Relaxed point defects in Dy5Pd2Pb (I4/mcm)

Each is one defect in a periodic cell, named by the atoms that it adds and removes. Nearby atoms may have rearranged, and its site needn't be the most stable one. Unless it was free, the lattice is the bulk crystal's, which may come from another functional.

One interstitial H atom (Dy10HPb2Pd4), relaxed in r2SCAN with the lattice free:
17
Lattice="-7.8025 0 0 0 -7.8025 0 3.9013 3.9012 6.7759" pbc="T T T"
Pd -2.837 -6.756 0.018
Dy -3.896 -3.914 0.006
Pd -4.955 -1.072 0.018
Dy -7.797 -0.013 0.006
Dy -5.118 -6.593 1.92
Dy -1.2 -5.12 1.894
Dy -6.591 -2.708 1.894
Dy -2.674 -1.235 1.921
Pb -3.896 -3.914 3.394
H -3.896 -0.013 3.394
Pb 0.006 -0.013 3.394
Dy -1.2 -2.708 4.894
Dy 2.685 -1.235 4.867
Dy -2.674 1.209 4.867
Dy 1.211 2.683 4.894
Pd -2.837 -1.072 6.77
Pd 2.848 1.046 6.77
